Relaxed structures: amorphous Hf64Al36 oxynitride with 21% N

A learned potential made each cell by melting and quenching, and DFT then relaxed it at 0 K.

A cell of the glass, with its volume free (Al13Hf24N13O48), relaxed in r2SCAN+rVV10:
98
Lattice="10.5783 0 0 0 10.5783 0 0 0 10.5783" pbc="T T T"
O 4.454 4.117 0.086
O 10.539 8.048 0.086
Hf 7.1 0.849 0.182
Hf 1.189 1.633 0.3
Al 4.085 2.149 0.328
Al 6.42 8.179 0.346
Hf 2.205 9.334 0.41
N 1.352 5.883 0.612
Hf 8.88 4.099 0.825
O 8.768 10.257 0.799
Hf 5.811 5.395 0.971
O 6.091 9.807 1.088
N 2.502 2.799 1.24
Hf 2.778 4.857 1.272
O 10.175 2.482 1.391
Al 0.082 6.876 1.483
N 0.868 10.529 1.466
O 6.756 7.09 1.801
O 7.737 1.788 1.916
N 4.859 1.722 1.966
N 3.365 9.02 2.082
O 4.166 6.127 2.212
Hf 9.619 0.711 2.341
O 7.168 4.365 2.276
N 9.539 5.605 2.335
O 0.699 7.91 2.75
Hf 4.856 10.392 2.68
Al 4.322 7.726 2.983
Hf 6.357 2.633 3.127
Hf 3.22 2.473 3.19
O 4.68 3.89 3.2
O 2.22 4.475 3.315
Hf 7.732 6.155 3.424
Hf 1.64 9.475 3.414
O 5.613 8.753 3.728
O 3.092 0.527 3.816
Hf 0.262 4.964 3.897
O 8.521 10.536 3.924
O 0.358 0.394 3.979
Al 4.062 5.404 3.996
O 5.98 0.797 4.206
O 8.427 7.789 4.227
O 3.383 7.128 4.298
O 5.835 5.932 4.442
O 10.08 3.232 4.465
Hf 7.258 9.297 4.868
O 6.786 3.165 5.026
O 8.674 5.392 5.123
O 3.929 2.367 5.259
N 0.714 6.246 5.345
Al 9.799 0.175 5.355
O 2.153 9.213 5.386
O 3.575 5.107 5.673
Hf 8.659 3.449 5.847
Hf 2.502 0.694 6.144
O 8.814 1.415 6.125
Hf 2.434 7.18 6.106
Hf 9.598 7.172 6.095
Hf 5.865 1.629 6.163
N 9.46 9.204 6.303
Al 3.511 3.596 6.505
Hf 5.627 5.978 6.528
O 6.877 7.712 6.465
O 6.583 10.356 6.479
O 0.524 0.63 6.604
O 2.052 2.723 6.885
O 4.275 0.975 7.283
O 4.986 3.785 7.421
N 4.129 6.972 7.38
O 7.254 2.438 7.51
O 9.74 3.488 7.497
O 1.004 7.839 7.51
Al 0.52 9.578 7.481
O 7.073 5.316 7.809
O 2.344 10.106 7.808
Al 0.859 3.468 7.947
O 9.498 6.559 7.988
Hf 6.838 9.056 8.049
Hf 9.201 1.457 8.213
O 1.61 4.974 8.333
Al 3.833 10.555 8.695
Hf 6.392 3.571 8.913
O 7.739 0.113 8.958
Al 4.163 7.655 9.044
N 5.098 9.261 8.993
O 10.236 10.167 8.958
O 0.438 2.204 9.122
Al 8.2 6.1 9.126
Hf 0.738 6.5 9.208
O 2.524 7.822 9.69
N 7.803 7.974 9.668
O 5.539 1.885 9.855
O 8.242 2.457 9.896
O 9.671 5.34 10.063
Al 9.264 9.138 10.074
N 3.032 0.572 10.282
N 7.234 4.881 10.28
O 5.163 6.971 10.381

A cell of the glass, with its volume free (Al13Hf24N13O48), relaxed in r2SCAN+rVV10:
98
Lattice="10.4461 0 0 0 10.4461 0 0 0 10.4461" pbc="T T T"
Hf 6.263 2.922 0.105
O 3.57 4.8 0.2
Hf 2.189 6.497 0.165
O 8.421 9.66 0.218
Hf 7.874 6.119 0.298
Al 2.876 3.084 0.374
O 1.074 8.128 0.441
Al 8.744 0.961 0.542
Hf 10.3 3.747 0.479
O 4.437 2.292 0.762
Al 6.829 9.124 0.768
O 3.956 9.872 0.755
O 1.476 0.269 1.005
N 6.4 4.704 1.169
O 6.541 7.443 1.176
O 7.903 2.439 1.344
O 9.204 7.419 1.339
N 1.429 2.993 1.635
O 9.105 4.854 1.622
O 3.38 7.343 1.605
Hf 4.992 6.127 1.774
Hf 2.362 9.08 1.918
O 6.376 10.352 1.947
O 1.325 5.621 2.117
Al 0.663 1.334 2.192
N 9.433 0.446 2.265
Hf 4.582 0.934 2.289
Hf 7.488 3.951 2.91
Hf 10.121 6.491 2.855
N 6.047 2.249 3.179
O 4.009 5.093 3.209
Hf 7.613 0.925 3.311
Hf 2.097 4.135 3.364
N 1.058 8.267 3.424
O 3.298 10.234 3.362
O 5.689 6.968 3.476
N 3.358 2.445 3.667
O 8.748 2.644 3.776
N 8.304 5.666 3.837
Hf 10.125 9.711 3.922
N 0.851 1.004 4.042
O 8.307 8.615 3.954
Al 7.331 7.146 4.093
Al 4.919 2.988 4.392
Al 2.569 1.124 4.683
N 0.48 4.064 4.741
O 6.028 4.41 4.719
O 10.364 6.569 4.936
O 6.062 10.153 4.887
O 8.661 0.389 5.021
Hf 4.638 6.172 5.017
O 2.677 5.59 5.218
Hf 10.101 2.21 5.284
Al 9.267 5.146 5.341
O 3.673 7.988 5.358
Hf 1.527 7.592 5.466
Al 7.54 9.382 5.487
O 6.715 7.631 5.689
Al 4.613 9.495 5.731
O 3.441 0.33 6.01
O 0.372 9.156 6.039
O 1.887 2.319 6.202
O 4.866 2.644 6.168
O 8.488 3.638 6.161
Hf 1.718 4.365 6.582
Hf 6.459 3.711 6.719
O 5.371 5.653 6.87
O 8.531 6.015 6.858
O 9.996 1.204 7.163
O 1.118 6.358 7.222
O 7.254 1.902 7.276
N 8.086 9.344 7.272
O 5.228 9.156 7.386
Al 9.888 9.866 7.408
Hf 3.33 1.774 7.641
O 0.068 3.86 7.629
Hf 7.274 7.408 7.712
O 3.275 4.065 7.828
Hf 6.638 0.191 8.196
Hf 8.998 2.547 8.285
Hf 9.964 5.789 8.313
O 4.872 1.021 8.65
O 2.485 10.41 8.565
Hf 4.542 5.472 8.736
O 5.914 3.77 8.766
O 0.034 9.728 9.069
O 6.37 6.347 9.211
N 3.516 7.214 9.194
N 8.89 7.257 9.211
Hf 4.036 9.275 9.213
O 2.254 2.242 9.418
O 8.69 4.364 9.455
O 7.497 1.439 9.643
Al 1.161 0.686 9.664
O 6.086 9.265 9.652
O 0.78 5.206 9.896
N 10.072 1.875 10.007
Al 9.782 8.532 10.311

A cell of the glass, with its volume free (Al15Hf24N13O51), relaxed in r2SCAN+rVV10:
103
Lattice="10.7588 0 0 0 10.7588 0 0 0 10.7588" pbc="T T T"
O 6.345 1.777 0.16
Al 2.934 6.248 0.245
Hf 8.902 8.986 0.221
Hf 1.426 0.663 0.327
Al 3.77 3.24 0.708
N 2.044 2.622 0.833
N 4.784 9.983 0.791
Al 6.311 0.166 0.996
O 10.355 0.62 0.951
Al 0.135 4.473 0.981
O 8.484 2.809 1.106
O 6.561 5.007 1.1
O 9.444 5.512 1.075
O 3.722 4.953 1.22
O 1.227 5.875 1.179
N 7.571 7.626 1.159
O 10.339 8.698 1.534
O 3.355 7.434 1.629
Hf 6.668 3.242 1.863
O 2.11 10.209 2.005
O 4.756 2.627 2.098
Hf 10.544 6.949 2.288
O 7.461 0.378 2.423
Hf 3.804 9.252 2.433
Hf 9.408 1.473 2.474
N 10.617 3.366 2.513
Al 1.667 3.058 2.632
Hf 7.168 6.508 2.834
Hf 3.265 6.056 3.115
O 2.424 1.701 3.425
Al 1.592 0.185 3.491
O 7.424 4.362 3.463
O 1.329 7.031 3.548
O 10.624 0.295 3.594
O 2.206 4.397 3.632
N 9.1 6.366 3.739
N 5.258 5.91 3.827
N 4.723 10.573 3.808
Hf 9.464 4.203 4.008
Hf 4.416 1.843 4.094
N 7.025 8.161 4.222
Hf 6.733 10.216 4.214
O 9.098 2.23 4.441
N 3.605 8.06 4.401
N 6.355 2.279 4.604
O 1.885 10.124 4.991
O 4.041 3.727 5.123
Hf 5.928 4.307 5.11
O 0.025 4.711 5.331
Hf 5.297 7.374 5.332
Hf 1.622 7.961 5.316
O 10.4 8.467 5.41
O 8.114 0.069 5.484
Hf 8.679 7.48 5.486
O 1.031 2.155 5.558
Hf 10.565 0.652 5.656
Hf 1.963 3.91 5.805
O 3.987 1.323 6.045
O 6.893 5.953 6.112
O 2.085 6.083 6.132
O 5.682 9.449 6.099
Hf 3.715 10.105 6.116
Hf 7.688 1.967 6.275
O 8.49 3.965 6.537
Al 10.035 4.788 6.929
O 9.514 1.53 7.115
O 4.517 6.645 7.125
O 6.096 3.522 7.18
O 9.383 6.408 7.177
N 2.651 8.697 7.202
O 8.22 8.695 7.244
O 0.532 10.553 7.322
O 2.975 3.256 7.489
Al 6.798 9.76 7.495
O 0.692 4.154 7.667
Al 7.28 4.868 7.699
N 6.669 0.87 7.856
Hf 4.602 2.067 7.889
Hf 2.518 6.707 8.026
O 4.004 0.138 8.216
Al 9.628 7.983 8.208
Al 1.297 9.351 8.342
O 0.651 7.675 8.362
Al 10.199 0.674 8.55
Al 5.292 7.133 8.637
O 5.82 8.823 8.671
O 6.592 6.051 8.902
Hf 1.79 3.357 9.201
O 8.198 4.299 9.246
O 9.939 9.709 9.198
O 0.917 1.447 9.284
O 8.947 1.551 9.526
Al 7.292 1.037 9.562
O 2.291 5.297 9.574
O 3.947 2.8 9.736
N 3.791 7.365 9.684
O 9.019 7.41 9.734
Hf 4.095 9.445 9.703
O 2.069 9.837 9.896
Al 9.092 3.13 10.175
O 10.699 3.749 10.198
O 7.442 10.306 10.523
Hf 7.829 6.031 10.588

A cell of the glass, with its volume free (Al13Hf24N13O48), relaxed in r2SCAN+rVV10:
98
Lattice="10.6281 0 0 0 10.6281 0 0 0 10.6281" pbc="T T T"
Al 9.112 10.222 0.006
O 2.558 2.54 0.147
N 7.826 5.809 0.1
Hf 4.592 9.969 0.106
Hf 4.606 2.572 0.265
Hf 0.599 2.281 0.602
O 4.692 4.738 0.696
Al 6.554 4.769 0.977
O 5.989 8.676 0.974
O 2.982 9.379 1.203
N 10.134 0.676 1.272
O 9.376 3.495 1.332
Hf 8.135 1.843 1.395
N 6.421 2.942 1.356
N 4.32 1.009 1.585
O 0.625 8.416 1.64
O 8.606 9.279 1.553
O 3.038 6.337 1.687
O 0.026 5.857 1.765
O 1.086 3.285 2.331
Al 10.205 9.72 2.287
O 6.176 5.547 2.512
Al 1.382 6.882 2.492
Al 10.338 4.344 2.568
Al 4.382 5.344 2.554
Al 3.374 10.357 2.621
O 7.235 0.773 2.801
Hf 6.903 9.204 2.831
Hf 5.422 1.718 3.15
N 4.009 3.566 3.293
N 5.003 9.918 3.402
Al 2.232 3.851 3.496
N 2.123 0.3 3.748
O 1.62 5.489 3.827
N 7.329 7.558 3.916
O 1.757 8.003 3.862
O 9.496 4.69 4.021
Hf 7.6 5.5 4.036
O 10.227 9.721 4.025
O 4.316 5.91 4.388
Al 1.349 9.544 4.686
N 6.621 3.776 4.769
Al 4.849 4.2 4.863
O 8.911 1.954 4.969
O 1.382 3.218 4.963
O 7.209 9.975 5.081
O 4.447 1.403 5.188
Hf 2.29 1.487 5.342
Hf 2.772 6.929 5.288
Hf 4.897 9.918 5.424
Hf 9.145 0.066 5.554
Hf 0.139 4.671 5.772
O 8.244 6.097 5.875
Hf 7.497 8.019 5.931
N 3.017 9.043 5.953
O 0.724 0.177 6.08
O 0.934 6.458 6.172
Hf 7.727 2.825 6.311
O 4.212 3.746 6.427
O 5.571 8.28 6.516
N 9.25 8.878 6.607
O 9.203 4.039 6.938
Al 4.521 1.949 7.206
N 3.478 6.532 7.232
O 4.999 0.081 7.344
O 8.388 0.859 7.31
N 2.657 1.548 7.402
O 1.265 4.333 7.438
O 6.279 2.084 7.511
Al 8.243 5.538 7.577
O 6.695 4.692 7.669
Hf 3.954 8.482 7.878
Hf 4.75 4.972 8.018
Hf 1.389 0.032 8.065
O 7.656 7.208 8.093
O 1.218 8.384 8.104
Hf 1.579 6.28 8.22
O 9.827 6.075 8.416
Hf 9.627 8.203 8.36
Hf 6.786 0.334 8.496
Hf 2.089 3.077 8.78
O 4.28 3.101 8.832
O 5.585 9.091 9.107
O 0.757 1.511 9.233
O 2.938 9.996 9.262
O 2.837 5.055 9.371
O 5.246 6.367 9.521
O 8.156 9.163 9.511
O 10.567 9.709 9.641
O 3.141 7.587 9.766
O 5.406 0.991 9.874
O 0.334 3.885 9.965
Hf 6.835 7.539 9.986
O 0.684 6.863 10.118
O 7.986 0.961 10.231
Hf 9.876 5.455 10.521
Hf 1.57 8.666 10.478
Al 3.69 6.08 10.58

A cell of the glass, with its volume free (Al13Hf24N13O48), relaxed in r2SCAN+rVV10:
98
Lattice="10.491 0 0 0 10.491 0 0 0 10.491" pbc="T T T"
O 1.957 5.22 0.079
O 4.142 2.908 0.281
O 6.861 2.07 0.406
Al 5.783 3.517 0.466
O 9.302 2.893 0.559
Hf 5.354 8.081 0.564
Al 1.062 6.734 0.664
N 4.169 9.914 0.668
N 7.075 9.365 0.78
O 10.006 5.671 0.851
Hf 3.016 1.256 1.142
Hf 10.116 0.56 1.334
N 7.166 6.767 1.307
Hf 6.169 0.469 1.673
Al 8.048 2.789 1.869
O 6.692 4.03 1.888
O 10.205 9.122 1.927
N 8.303 0.96 2.308
N 1.321 1.292 2.267
Hf 8.214 8.479 2.323
O 4.265 5.03 2.38
O 1.379 6.729 2.377
O 4.519 1.605 2.484
O 4.876 7.695 2.483
Hf 6.045 5.843 2.791
Hf 10.246 5.183 3.006
O 8.946 3.673 3.119
N 1.411 4.14 3.43
O 9.516 7.088 3.403
Hf 2.819 5.622 3.583
O 7.092 7.513 3.717
N 6.167 10.385 3.692
Hf 0.661 8.4 3.784
Hf 1.112 2.144 4.137
Al 7.955 0.754 4.183
O 8.83 9.433 4.213
O 7.001 2.375 4.343
Hf 5.418 8.576 4.333
O 2.253 7.442 4.444
Hf 5.006 1.713 4.511
O 6.968 5.171 4.605
O 9.781 1.439 4.72
Al 8.082 3.764 4.727
O 4.736 6.419 4.692
O 1.218 10.055 4.82
O 9.549 5.178 5.002
N 2.929 1.714 5.082
Hf 8.416 7.121 5.303
O 4.77 3.566 5.46
Al 5.501 5.143 5.648
O 10.248 8.042 5.686
O 2.812 5.338 5.772
N 4.002 8.948 5.773
Hf 9.798 10.174 5.934
Al 3.159 7.203 5.968
O 6.645 8.138 6.04
O 7.93 0.551 6.065
O 0.936 3.33 6.106
Hf 2.789 0.046 6.409
O 5.155 0.87 6.396
Hf 2.919 3.401 6.502
O 8.161 3.651 6.507
Hf 9.98 4.46 6.942
Al 6.708 1.005 7.205
O 8.899 6.393 7.151
O 1.835 7.558 7.16
O 6.084 5.152 7.281
O 0.868 10.375 7.319
O 4.256 6.905 7.494
Hf 5.316 8.767 7.502
O 9.071 9.146 7.586
O 2.6 1.766 7.783
Hf 10.421 7.591 7.879
Al 7.205 4.006 8.004
O 3.57 9.602 8.315
O 7.147 2.275 8.368
O 3.432 4.436 8.398
N 0.581 5.509 8.376
O 6.54 10.177 8.356
O 10.015 2.75 8.461
Al 5.33 6.012 8.699
Hf 2.536 6.42 8.706
Hf 0.876 1.258 8.776
O 8.575 4.566 9.053
N 6.488 7.53 9.076
Hf 8.094 9.381 9.361
Al 8.447 2.082 9.629
O 6.166 4.675 9.667
O 9.272 7.725 9.736
N 9.398 0.486 9.8
N 1.613 7.886 9.864
Al 2.785 9.346 9.893
Al 2.956 3.866 9.983
Hf 0.076 4.225 9.974
Hf 7.901 6.297 10.005
O 4.224 6.636 10.033
O 1.583 2.765 10.141
O 1.697 0.204 10.298

A cell of the glass, with its volume free (Al13Hf24N13O48), relaxed in r2SCAN+rVV10:
98
Lattice="10.506 0 0 0 10.506 0 0 0 10.506" pbc="T T T"
O 7.805 2.883 0.192
O 8.681 10.228 0.214
Hf 0.372 5.807 0.531
O 3.791 2.701 0.641
Al 5.149 10.124 0.745
Al 7.419 4.573 0.887
Al 6.713 7.514 0.871
N 6.204 1.093 1.149
O 10.394 2.033 1.261
O 6.198 5.92 1.274
Al 2.565 3.86 1.402
Hf 9.7 8.812 1.388
N 3.359 9.852 1.422
Hf 1.472 0.616 1.526
Hf 8.431 1.415 1.536
O 8.962 5.122 1.652
O 5.744 8.745 1.728
O 8.061 7.706 2.112
Hf 5.016 2.355 2.177
O 6.374 3.737 2.206
N 1.147 4.753 2.176
O 0.219 7.172 2.216
O 3.589 6.753 2.525
O 2.083 2.328 2.618
O 3.781 4.148 2.735
N 0.318 10.067 2.663
O 8.298 10.145 2.675
Hf 0.178 3.18 3.122
Hf 5.324 5.458 3.134
Hf 3.846 8.712 3.236
N 8.789 2.203 3.453
Hf 9.066 6.187 3.456
Hf 1.767 6.278 3.496
Hf 6.981 8.942 3.652
O 4.491 1.849 3.992
O 5.585 7.32 4.143
O 5.272 9.898 4.086
N 7.224 5.238 4.22
Hf 9.506 0.266 4.291
O 2.699 10.162 4.415
N 9.885 4.577 4.513
Hf 3.009 3.256 4.593
O 2.723 7.696 4.605
O 0.228 6.982 4.746
O 8.128 7.552 4.789
O 1.111 2.305 5.018
Hf 8.185 3.6 4.995
O 1.954 4.96 5.006
O 4.65 4.53 5.065
N 7.806 10.034 5.206
Hf 4.216 0.446 5.51
Al 6.629 6.587 5.48
O 10.256 9.392 5.688
Hf 1.729 8.836 5.893
O 9.336 1.555 6.007
O 6.798 2.635 6.243
Al 8.609 8.614 6.227
O 3.706 2.344 6.302
Hf 0.142 5.629 6.3
Al 0.496 1.698 6.605
O 3.665 9.246 6.604
Hf 7.55 0.822 6.787
O 6.686 7.944 6.822
O 5.678 0.183 6.932
Hf 5.185 3.801 6.875
O 6.404 5.479 6.926
O 8.947 4.457 7.008
O 1.443 0.263 7.165
O 9.234 7.158 7.232
N 1.371 7.512 7.5
O 1.31 4.775 7.675
O 8.638 9.607 7.923
Hf 5.065 8.93 8.019
O 0.019 2.455 8.133
O 3.915 4.584 8.169
Hf 7.555 6.554 8.299
O 4.286 7.227 8.531
O 7.825 1.564 8.669
Hf 2.647 6.168 8.659
Hf 0.011 8.549 8.687
Al 2.119 0.443 8.8
Hf 8.771 3.418 8.768
O 5.351 2.716 8.915
O 2.405 2.169 9
Al 1.155 3.558 8.999
O 3.506 9.836 9.187
Al 3.734 3.315 9.462
Al 7.682 9.569 9.463
O 6.014 10.331 9.54
O 7.585 5.008 9.557
N 6.867 7.936 9.621
Al 6.44 1.697 9.838
O 10.193 4.29 9.831
N 1.047 10.004 10.109
N 2.259 4.577 10.191
N 9.77 7.492 10.155
O 2.018 7.273 10.327
Al 2.579 8.94 10.469
